Relaxed crystal structures

KV2S4 (P2/m), relaxed in r2SCAN+rVV10:
{"group": "P2/m", "cell": {"a": 5.712, "b": 3.523, "c": 7.626, "beta": 91.48}, "sites": [["K", "1c", 0, 0, 0.5], ["V", "1a", 0, 0, 0], ["V", "1e", 0.5, 0.5, 0], ["S", "2m", 0.3447, 0, 0.1804], ["S", "2n", 0.8426, 0.5, 0.1801]]}

Cs2CuPaS4 (Fddd), relaxed in r2SCAN+rVV10:
{"group": "Fddd", "origin": 2, "cell": {"a": 6.039, "b": 14.011, "c": 25.274}, "sites": [["Cs", "16g", 0.125, 0.125, 0.4473], ["Cu", "8a", 0.125, 0.125, 0.125], ["Pa", "8b", 0.125, 0.125, 0.625], ["S", "32h", 0.1469, 0.277, 0.9268]]}
